Relaxed structures from a DFT study of the (130) twin boundary in C54 TiSi2

They can include metastable forms and reference structures, such as a clean host or a free molecule. Learned potentials proposed many of the starting structures, and made any amorphous part.

One form of the boundary (80 Si and 40 Ti atoms), relaxed in r2SCAN:
120
Lattice="8.5215 0 0 0 8.265 0 0 0 23.6757" pbc="T T T"
Si 0.576 0.357 0.576
Ti 0.578 3.09 0.606
Si 6.956 4.471 0.631
Si 0.568 5.827 0.64
Si 6.969 1.699 0.697
Ti 6.96 7.236 0.654
Si 2.69 6.575 1.714
Ti 2.701 1.056 1.767
Si 4.85 2.443 1.79
Si 2.717 3.784 1.768
Ti 4.839 5.189 1.853
Si 4.807 7.913 1.856
Si 6.971 0.33 2.942
Si 0.594 4.488 2.935
Si 6.996 5.833 3.046
Ti 0.597 7.216 3.049
Si 0.591 1.667 3.076
Ti 6.971 3.096 3.122
Si 2.696 2.514 4.009
Si 2.748 7.907 4.023
Ti 2.715 5.187 4.063
Si 4.872 6.596 4.101
Ti 4.842 1.052 4.237
Si 4.758 3.756 4.188
Si 7.231 1.467 5.176
Si 7.207 4.709 5.173
Ti 7.004 7.221 5.378
Si 0.771 0.298 5.489
Ti 0.641 3.086 5.519
Si 0.893 5.889 5.611
Si 3.368 1.756 6.28
Si 3.489 4.431 6.403
Ti 3.62 7.218 6.372
Ti 5.779 3.088 6.513
Si 5.575 0.576 6.718
Si 5.551 5.599 6.715
Ti 7.94 5.185 7.654
Si 8.024 7.888 7.703
Ti 1.546 1.055 7.828
Si 7.91 2.464 7.79
Si 1.512 3.774 7.868
Si 1.565 6.646 7.882
Si 5.786 1.7 8.846
Ti 3.664 3.083 8.842
Si 3.669 5.799 8.815
Ti 5.812 7.228 8.769
Si 5.811 4.462 8.949
Si 3.667 0.355 8.956
Ti 7.943 1.056 10.038
Si 7.975 3.78 10.035
Ti 1.56 5.188 10.124
Si 7.932 6.575 10.101
Si 1.543 7.916 10.123
Si 1.571 2.443 10.177
Ti 5.822 3.104 11.237
Si 5.813 5.832 11.194
Si 5.826 0.338 11.26
Si 3.692 1.694 11.251
Si 3.685 4.489 11.315
Ti 3.683 7.222 11.285
Ti 7.944 5.175 12.444
Si 7.945 7.908 12.414
Ti 1.561 1.029 12.492
Si 7.953 2.438 12.478
Si 1.565 3.794 12.469
Si 1.553 6.566 12.535
Si 5.831 1.69 13.552
Si 5.804 4.481 13.606
Si 3.671 5.822 13.628
Ti 5.82 7.209 13.605
Si 3.714 0.352 13.694
Ti 3.682 3.076 13.691
Si 7.928 3.777 14.773
Si 1.55 7.935 14.78
Ti 7.925 1.049 14.887
Si 1.526 2.432 14.883
Si 7.93 6.598 14.914
Ti 1.551 5.169 14.96
Si 5.826 5.751 15.847
Si 5.773 0.358 15.861
Si 3.65 1.669 15.939
Ti 5.807 3.078 15.901
Si 3.764 4.509 16.026
Ti 3.679 7.213 16.075
Si 1.315 3.556 17.011
Si 1.291 6.798 17.014
Ti 1.518 1.044 17.216
Si 7.75 7.967 17.326
Si 7.629 2.376 17.449
Ti 7.881 5.179 17.357
Si 5.153 6.509 18.118
Ti 4.902 1.047 18.21
Si 5.032 3.834 18.24
Ti 2.743 5.177 18.351
Si 2.97 2.666 18.553
Si 2.946 7.689 18.556
Si 0.497 0.377 19.541
Ti 0.582 3.08 19.492
Si 0.611 5.801 19.628
Si 6.957 1.619 19.72
Si 7.009 4.491 19.706
Ti 6.976 7.21 19.666
Ti 2.71 1.037 20.607
Si 4.852 2.466 20.653
Ti 4.857 5.182 20.68
Si 2.735 6.565 20.683
Si 2.711 3.803 20.787
Si 4.854 7.91 20.794
Si 0.59 1.69 21.939
Si 0.547 4.485 21.873
Ti 0.578 7.209 21.876
Si 6.978 0.349 21.961
Ti 6.962 3.077 21.962
Si 6.951 5.822 22.015
Si 2.708 2.433 23.032
Ti 4.839 1.043 23.123
Ti 2.699 5.161 23.075
Si 4.829 6.571 23.089
Si 2.695 7.927 23.098
Si 4.837 3.776 23.153

One form of the boundary (80 Si and 40 Ti atoms), relaxed in r2SCAN:
120
Lattice="8.5215 0 0 0 8.265 0 0 0 23.9684" pbc="T T T"
Si 3.198 3.461 0.746
Si 5.323 7.593 0.746
Si 3.198 0.672 0.785
Ti 5.33 2.066 0.765
Si 5.323 4.804 0.785
Ti 3.191 6.199 0.765
Si 1.079 1.39 1.933
Si 7.443 5.523 1.933
Ti 7.467 0.002 1.951
Si 7.461 2.733 1.985
Ti 1.055 4.134 1.951
Si 1.06 6.865 1.985
Si 5.336 0.682 3.146
Si 5.336 3.485 3.061
Si 3.185 4.815 3.146
Si 3.185 7.618 3.061
Ti 3.191 2.079 3.186
Ti 5.33 6.211 3.186
Si 7.491 1.387 4.316
Si 1.03 5.519 4.316
Si 1.061 2.738 4.419
Ti 7.443 4.129 4.365
Si 7.46 6.87 4.419
Ti 1.079 8.262 4.365
Ti 5.334 2.119 5.378
Ti 3.187 6.252 5.378
Si 3.215 0.652 5.503
Si 3.18 3.561 5.469
Si 5.307 4.785 5.503
Si 5.341 7.693 5.469
Ti 7.465 0.027 6.757
Si 1.054 1.439 6.757
Si 7.394 2.75 6.757
Ti 1.056 4.16 6.757
Si 7.468 5.572 6.757
Si 1.128 6.882 6.757
Si 3.215 0.652 8.012
Si 3.18 3.561 8.046
Si 5.307 4.785 8.012
Si 5.341 7.693 8.046
Ti 5.334 2.119 8.137
Ti 3.187 6.252 8.137
Si 1.061 2.738 9.096
Si 7.46 6.87 9.096
Si 7.491 1.387 9.198
Ti 7.443 4.129 9.15
Si 1.03 5.519 9.198
Ti 1.079 8.262 9.15
Ti 3.191 2.079 10.329
Ti 5.33 6.211 10.329
Si 5.336 0.682 10.369
Si 3.185 4.815 10.369
Si 5.336 3.485 10.453
Si 3.185 7.618 10.453
Si 7.461 2.733 11.529
Si 1.06 6.865 11.529
Ti 7.467 0.002 11.564
Si 1.079 1.39 11.581
Ti 1.055 4.134 11.564
Si 7.443 5.523 11.581
Si 3.198 0.672 12.73
Ti 5.33 2.066 12.749
Si 5.323 4.804 12.73
Ti 3.191 6.199 12.749
Si 3.198 3.461 12.769
Si 5.323 7.593 12.769
Si 1.079 2.742 13.918
Ti 7.467 4.131 13.935
Si 7.443 6.875 13.918
Ti 1.055 8.263 13.935
Si 7.461 1.4 13.969
Si 1.06 5.532 13.969
Si 5.336 0.647 15.046
Si 3.185 4.78 15.046
Si 5.336 3.45 15.13
Si 3.185 7.583 15.13
Ti 3.191 2.054 15.17
Ti 5.33 6.186 15.17
Ti 7.443 0.003 16.349
Si 7.491 2.745 16.301
Ti 1.079 4.136 16.349
Si 1.03 6.878 16.301
Si 1.061 1.394 16.403
Si 7.46 5.527 16.403
Ti 5.334 2.013 17.362
Ti 3.187 6.146 17.362
Si 3.18 0.572 17.453
Si 3.215 3.48 17.487
Si 5.341 4.704 17.453
Si 5.307 7.612 17.487
Si 7.394 1.383 18.742
Si 1.054 2.693 18.742
Ti 7.465 4.105 18.742
Si 1.128 5.515 18.742
Si 7.468 6.826 18.742
Ti 1.056 8.238 18.742
Si 3.18 0.572 20.03
Si 3.215 3.48 19.996
Si 5.341 4.704 20.03
Si 5.307 7.612 19.996
Ti 5.334 2.013 20.121
Ti 3.187 6.146 20.121
Ti 7.443 0.003 21.134
Si 1.061 1.394 21.08
Ti 1.079 4.136 21.134
Si 7.46 5.527 21.08
Si 7.491 2.745 21.182
Si 1.03 6.878 21.182
Ti 3.191 2.054 22.313
Ti 5.33 6.186 22.313
Si 5.336 0.647 22.438
Si 5.336 3.45 22.353
Si 3.185 4.78 22.438
Si 3.185 7.583 22.353
Si 7.461 1.4 23.514
Ti 7.467 4.131 23.548
Si 1.06 5.532 23.514
Ti 1.055 8.263 23.548
Si 1.079 2.742 23.566
Si 7.443 6.875 23.566

One form of the boundary (84 Si and 42 Ti atoms), relaxed in r2SCAN:
126
Lattice="8.5215 0 0 0 8.265 0 0 0 25.2302" pbc="T T T"
Ti 4 0 0.297
Si 1.852 1.384 0.261
Si 3.973 2.737 0.335
Ti 1.841 4.132 0.297
Si 3.973 5.528 0.26
Si 1.852 6.881 0.333
Si 6.119 0.664 1.529
Ti 8.247 2.062 1.503
Si 6.102 3.449 1.462
Si 8.219 4.797 1.526
Ti 6.102 6.209 1.472
Si 8.242 7.583 1.467
Ti 1.852 0.049 2.636
Si 4.005 1.417 2.635
Si 1.87 2.763 2.65
Si 1.823 5.541 2.573
Ti 3.99 4.164 2.684
Si 3.978 6.881 2.728
Si 6.152 7.567 3.829
Ti 6.128 2.025 3.944
Si 8.243 3.431 3.886
Si 6.133 4.782 3.899
Si 8.269 0.604 3.982
Ti 8.267 6.145 4.016
Si 1.967 6.947 4.722
Si 1.882 1.518 4.844
Ti 1.876 4.171 4.91
Si 4.029 5.558 4.98
Ti 4.036 0.043 5.065
Si 3.971 2.729 5.055
Si 6.169 3.484 6.024
Si 6.299 0.51 6.235
Ti 6.158 6.149 6.196
Ti 0 2.035 6.605
Si 0 4.882 6.605
Si 0 7.448 6.605
Si 2.222 0.51 6.974
Ti 2.363 6.149 7.014
Si 2.352 3.484 7.186
Ti 4.485 0.043 8.145
Si 4.55 2.729 8.154
Si 4.493 5.558 8.23
Ti 6.645 4.171 8.3
Si 6.639 1.518 8.365
Si 6.555 6.947 8.488
Si 0.252 0.604 9.228
Ti 0.255 6.145 9.194
Ti 2.393 2.025 9.265
Si 0.279 3.431 9.324
Si 2.388 4.782 9.311
Si 2.369 7.567 9.381
Ti 4.531 4.164 10.525
Si 4.543 6.881 10.481
Ti 6.669 0.049 10.573
Si 4.516 1.417 10.575
Si 6.652 2.763 10.56
Si 6.698 5.541 10.636
Si 2.402 0.664 11.68
Ti 0.275 2.062 11.706
Si 2.42 3.449 11.747
Si 0.302 4.797 11.684
Ti 2.42 6.209 11.738
Si 0.279 7.583 11.743
Ti 4.522 0 12.912
Si 6.67 1.384 12.948
Si 4.548 2.737 12.875
Ti 6.681 4.132 12.912
Si 4.548 5.528 12.95
Si 6.67 6.881 12.876
Si 0.279 0.682 14.082
Ti 2.42 2.056 14.087
Si 0.302 3.468 14.141
Si 2.42 4.816 14.077
Ti 0.275 6.203 14.118
Si 2.402 7.601 14.144
Si 6.698 2.724 15.188
Si 4.543 1.384 15.344
Ti 4.531 4.101 15.299
Si 6.652 5.502 15.265
Si 4.516 6.848 15.25
Ti 6.669 8.216 15.251
Si 2.369 0.698 16.444
Si 2.388 3.483 16.514
Si 0.279 4.834 16.501
Ti 0.255 2.12 16.631
Ti 2.393 6.24 16.56
Si 0.252 7.661 16.597
Si 6.555 1.318 17.337
Ti 6.645 4.094 17.525
Si 6.639 6.747 17.459
Si 4.493 2.707 17.595
Si 4.55 5.536 17.67
Ti 4.485 8.222 17.68
Si 2.352 4.781 18.639
Ti 2.363 2.116 18.811
Si 2.222 7.755 18.851
Si 0 0.817 19.22
Si 0 3.383 19.22
Ti 0 6.23 19.22
Ti 6.158 2.116 19.629
Si 6.299 7.755 19.589
Si 6.169 4.781 19.801
Si 4.029 2.707 20.845
Si 3.971 5.536 20.769
Ti 4.036 8.222 20.76
Ti 1.876 4.094 20.915
Si 1.882 6.747 20.981
Si 1.967 1.318 21.103
Ti 8.267 2.12 21.809
Si 8.269 7.661 21.843
Si 6.133 3.483 21.926
Si 8.243 4.834 21.939
Ti 6.128 6.24 21.88
Si 6.152 0.698 21.996
Si 3.978 1.384 23.096
Ti 3.99 4.101 23.14
Si 1.87 5.502 23.175
Si 4.005 6.848 23.19
Ti 1.852 8.216 23.189
Si 1.823 2.724 23.251
Si 8.219 3.468 24.299
Ti 8.247 6.203 24.321
Si 6.119 7.601 24.295
Si 8.242 0.682 24.358
Ti 6.102 2.056 24.353
Si 6.102 4.816 24.362

The cleaved cell (80 Si and 40 Ti atoms), relaxed in r2SCAN:
120
Lattice="8.5215 0 0 0 8.265 0 0 0 36.6757" pbc="T T F"
Si 3.692 1.811 7.106
Ti 5.811 3.163 7.1
Si 5.84 5.927 7.094
Ti 3.73 7.298 7.107
Si 5.837 0.403 7.159
Si 3.702 4.531 7.167
Si 8.011 2.489 8.211
Si 1.605 3.74 8.209
Si 1.536 6.619 8.224
Si 7.937 7.871 8.209
Ti 1.611 1.027 8.297
Ti 7.93 5.16 8.292
Si 5.836 1.707 9.371
Si 3.7 5.84 9.388
Ti 5.835 7.235 9.45
Si 3.724 0.385 9.469
Ti 3.699 3.106 9.472
Si 5.812 4.517 9.457
Ti 7.962 1.036 10.614
Si 7.968 3.752 10.556
Ti 1.574 5.169 10.626
Si 1.574 7.881 10.56
Si 1.563 2.431 10.666
Si 7.97 6.566 10.662
Si 5.831 0.342 11.827
Si 3.693 1.703 11.809
Ti 5.836 3.089 11.8
Si 5.834 5.836 11.789
Ti 3.688 7.222 11.844
Si 3.701 4.484 11.856
Ti 1.569 1.014 13.025
Si 7.971 2.425 13.016
Si 1.584 3.777 13
Ti 7.964 5.159 13.02
Si 7.947 7.899 12.976
Si 1.559 6.552 13.058
Si 5.843 1.688 14.112
Si 3.718 0.351 14.248
Si 5.809 4.477 14.16
Si 3.676 5.822 14.185
Ti 5.825 7.205 14.177
Ti 3.69 3.072 14.252
Si 7.933 3.765 15.329
Si 1.557 7.919 15.325
Si 1.53 2.421 15.428
Ti 7.933 1.037 15.452
Ti 1.558 5.157 15.504
Si 7.941 6.587 15.468
Si 5.778 0.346 16.417
Si 5.833 5.741 16.407
Si 3.649 1.661 16.494
Ti 5.809 3.068 16.458
Si 3.768 4.503 16.58
Ti 3.683 7.203 16.632
Si 1.321 3.541 17.56
Si 1.293 6.787 17.56
Ti 1.523 1.033 17.774
Ti 7.889 5.168 17.917
Si 7.757 7.954 17.883
Si 7.635 2.367 18
Si 5.148 6.5 18.675
Ti 4.894 1.035 18.759
Si 5.026 3.822 18.792
Ti 2.739 5.165 18.902
Si 2.968 2.654 19.116
Si 2.941 7.674 19.115
Ti 0.578 3.07 20.044
Si 0.493 0.37 20.095
Si 0.613 5.793 20.182
Ti 6.974 7.2 20.218
Si 6.95 1.608 20.268
Si 7.004 4.478 20.259
Ti 2.703 1.025 21.171
Si 4.842 2.454 21.208
Ti 4.85 5.17 21.224
Si 2.731 6.553 21.247
Si 4.849 7.898 21.346
Si 2.704 3.787 21.351
Si 0.543 4.483 22.428
Ti 0.572 7.204 22.424
Si 6.973 0.345 22.515
Si 0.585 1.689 22.491
Ti 6.957 3.072 22.499
Si 6.94 5.82 22.564
Si 2.702 2.419 23.618
Ti 4.819 1.026 23.656
Si 4.836 3.766 23.7
Ti 2.692 5.146 23.651
Si 4.812 6.557 23.66
Si 2.677 7.91 23.675
Si 0.561 0.351 24.82
Ti 0.573 3.089 24.832
Si 6.952 4.474 24.849
Si 6.949 1.704 24.887
Si 0.568 5.836 24.867
Ti 6.946 7.221 24.876
Ti 2.687 1.037 26.05
Si 4.813 2.434 26.014
Si 2.698 6.563 26.01
Si 2.687 3.748 26.115
Ti 4.821 5.169 26.061
Si 4.815 7.885 26.12
Si 6.971 0.384 27.219
Ti 6.948 3.102 27.226
Si 0.537 4.517 27.207
Ti 0.562 7.238 27.204
Si 0.561 1.707 27.288
Si 6.947 5.839 27.305
Ti 4.853 1.028 28.384
Ti 2.651 5.159 28.379
Si 2.725 2.486 28.452
Si 4.846 3.738 28.467
Si 4.772 6.622 28.464
Si 2.656 7.872 28.466
Si 0.559 0.398 29.509
Si 6.946 4.536 29.517
Si 6.943 1.794 29.581
Ti 0.531 3.165 29.569
Si 0.569 5.943 29.569
Ti 6.972 7.295 29.575

The cleaved cell (80 Si and 40 Ti atoms, net moment 0.9 μB), relaxed in r2SCAN:
120
Lattice="8.5215 0 0 0 8.265 0 0 0 36.6757" pbc="T T F"
Si 5.866 5.879 6.714
Si 5.857 0.386 6.817
Ti 5.778 3.103 6.751
Si 3.705 4.541 6.804
Ti 3.774 7.207 6.751
Si 7.99 2.519 7.846
Si 1.529 6.637 7.84
Si 7.944 7.891 7.845
Ti 1.566 1.057 7.939
Ti 7.936 5.173 7.947
Si 1.562 3.797 7.962
Si 3.735 0.404 8.978
Si 5.82 1.72 8.99
Si 3.687 5.817 8.986
Ti 3.685 3.11 9.074
Si 5.811 4.512 9.093
Ti 5.835 7.227 9.072
Ti 7.961 1.053 10.24
Si 7.967 3.77 10.208
Si 1.581 7.907 10.176
Si 1.563 2.447 10.317
Ti 1.576 5.192 10.282
Si 7.968 6.579 10.303
Si 5.824 0.348 11.448
Si 3.693 1.705 11.417
Ti 5.827 3.091 11.422
Si 5.826 5.839 11.418
Si 3.7 4.49 11.485
Ti 3.683 7.235 11.462
Ti 1.569 1.022 12.646
Si 7.966 2.434 12.648
Si 1.582 3.783 12.631
Si 7.945 7.912 12.603
Ti 7.961 5.173 12.652
Si 1.562 6.565 12.692
Si 5.839 1.692 13.735
Si 5.807 4.479 13.784
Si 3.674 5.828 13.815
Ti 5.824 7.21 13.799
Si 3.716 0.355 13.873
Ti 3.687 3.077 13.877
Si 7.932 3.773 14.959
Si 1.555 7.932 14.955
Ti 7.929 1.049 15.078
Si 1.529 2.43 15.056
Ti 1.556 5.169 15.134
Si 7.939 6.599 15.099
Si 5.777 0.354 16.041
Si 5.833 5.747 16.033
Si 3.648 1.667 16.119
Ti 5.807 3.074 16.085
Si 3.768 4.511 16.201
Ti 3.682 7.212 16.259
Si 1.321 3.551 17.188
Si 1.296 6.796 17.19
Ti 1.524 1.042 17.399
Ti 7.891 5.178 17.542
Si 7.759 7.966 17.51
Si 7.633 2.378 17.63
Si 5.152 6.507 18.3
Ti 4.899 1.041 18.386
Si 5.028 3.832 18.422
Ti 2.742 5.173 18.529
Si 2.971 2.662 18.739
Si 2.943 7.682 18.742
Si 0.498 0.379 19.719
Ti 0.583 3.078 19.671
Si 0.616 5.803 19.807
Ti 6.979 7.208 19.844
Si 6.954 1.614 19.898
Si 7.009 4.487 19.884
Ti 2.709 1.034 20.796
Si 4.848 2.461 20.837
Ti 4.856 5.177 20.855
Si 2.738 6.559 20.876
Si 2.708 3.795 20.973
Si 4.855 7.906 20.971
Si 6.978 0.35 22.145
Si 0.589 1.69 22.118
Ti 6.963 3.079 22.128
Si 0.55 4.49 22.055
Ti 0.577 7.212 22.051
Si 6.947 5.826 22.192
Si 2.709 2.425 23.224
Ti 4.83 1.032 23.288
Si 4.841 3.768 23.334
Ti 2.701 5.156 23.275
Si 4.824 6.565 23.292
Si 2.686 7.922 23.297
Si 0.569 0.359 24.46
Si 6.959 1.705 24.525
Ti 0.58 3.09 24.451
Si 6.964 4.478 24.475
Si 0.575 5.835 24.497
Ti 6.96 7.232 24.509
Si 2.709 6.579 25.609
Ti 2.709 1.047 25.658
Si 4.831 2.429 25.666
Si 2.703 3.784 25.658
Ti 4.837 5.174 25.698
Si 4.837 7.901 25.762
Si 6.98 0.388 26.85
Si 0.565 4.502 26.84
Si 0.596 1.701 26.93
Ti 6.974 3.106 26.851
Si 6.977 5.812 26.924
Ti 0.582 7.223 26.852
Si 2.773 2.571 27.945
Ti 2.694 5.18 27.956
Ti 4.836 1.018 28.117
Si 4.897 3.78 28.113
Si 4.834 6.588 28.071
Si 2.705 7.832 28.107
Si 0.588 0.393 29.159
Si 6.99 1.794 29.226
Ti 0.654 3.089 29.216
Si 7.031 4.516 29.158
Si 0.636 5.883 29.222
Ti 7.029 7.259 29.2
Si 2.711 1.308 29.962
